Relaxed crystal structures

K2SnSb2 (Ibam), relaxed in r2SCAN+rVV10:
{"group": "Ibam", "cell": {"a": 14.301, "b": 7.457, "c": 7.389}, "sites": [["K", "8j", 0.3616, 0.1713, 0], ["Sn", "4a", 0, 0, 0.25], ["Sb", "8j", 0.1133, 0.1898, 0]]}

Cs4ZnSb2 (R-3m), relaxed in r2SCAN+rVV10:
{"group": "R-3m", "cell": {"a": 6.428, "c": 30.191}, "sites": [["Zn", "3a", 0, 0, 0], ["Sb", "6c", 0, 0, 0.0817], ["Cs", "6c", 0, 0, 0.2076], ["Cs", "6c", 0, 0, 0.3693]]}

Cs2Sb3 (Fmmm), relaxed in r2SCAN+rVV10:
{"group": "Fmmm", "cell": {"a": 9.829, "b": 16.748, "c": 11.449}, "sites": [["Cs", "8f", 0.25, 0.25, 0.25], ["Cs", "8i", 0, 0, 0.2514], ["Sb", "8h", 0, 0.1658, 0], ["Sb", "16o", 0.2449, 0.0828, 0]]}

Cs2BiSb (P212121), relaxed in r2SCAN+rVV10:
{"group": "P2_12_12_1", "cell": {"a": 7.65, "b": 7.514, "c": 13.32}, "sites": [["Cs", "4a", 0.4181, 0.9272, 0.0321], ["Cs", "4a", 0.1449, 0.6624, 0.3312], ["Sb", "4a", 0.3108, 0.1622, 0.2808], ["Bi", "4a", 0.4217, 0.4282, 0.13]]}

Cs2BiSb (P21/c), relaxed in r2SCAN+rVV10:
{"group": "P2_1/c", "cell": {"a": 7.679, "b": 7.485, "c": 14.397, "beta": 112.94}, "sites": [["Cs", "4e", 0.2061, 0.4117, 0.3312], ["Cs", "4e", 0.2517, 0.6754, 0.0299], ["Sb", "4e", 0.333, 0.9123, 0.2823], ["Bi", "4e", 0.3354, 0.1768, 0.1299]]}

Cs2BiSb (P212121), relaxed in r2SCAN+rVV10:
{"group": "P2_12_12_1", "cell": {"a": 7.567, "b": 7.501, "c": 13.456}, "sites": [["Cs", "4a", 0.4154, 0.9289, 0.0314], ["Cs", "4a", 0.1515, 0.6621, 0.3374], ["Bi", "4a", 0.3072, 0.1634, 0.2799], ["Sb", "4a", 0.418, 0.4334, 0.132]]}

CsRbBiSb (P212121), relaxed in r2SCAN+rVV10:
{"group": "P2_12_12_1", "cell": {"a": 7.334, "b": 7.406, "c": 13.357}, "sites": [["Cs", "4a", 0.4168, 0.9327, 0.0285], ["Rb", "4a", 0.1608, 0.6608, 0.3321], ["Bi", "4a", 0.2967, 0.1692, 0.2783], ["Sb", "4a", 0.4216, 0.4369, 0.1295]]}

Cs2SbAs (P212121), relaxed in r2SCAN+rVV10:
{"group": "P2_12_12_1", "cell": {"a": 7.615, "b": 6.98, "c": 12.576}, "sites": [["Cs", "4a", 0.4641, 0.9096, 0.0115], ["Cs", "4a", 0.1529, 0.6478, 0.3329], ["Sb", "4a", 0.3214, 0.1488, 0.262], ["As", "4a", 0.4458, 0.4285, 0.136]]}

Cs2BiSb (P21), relaxed in r2SCAN+rVV10:
{"group": "P2_1", "cell": {"a": 7.606, "b": 7.498, "c": 13.402, "beta": 89.62}, "sites": [["Cs", "2a", 0.4197, 0.928, 0.7843], ["Cs", "2a", 0.1441, 0.6639, 0.0793], ["Cs", "2a", 0.9109, 0.5716, 0.7203], ["Cs", "2a", 0.6514, 0.8399, 0.4101], ["Sb", "2a", 0.3158, 0.1648, 0.029], ["Sb", "2a", 0.4278, 0.4292, 0.886], ["Bi", "2a", 0.8029, 0.3395, 0.4678], ["Bi", "2a", 0.9111, 0.0677, 0.6231]]}
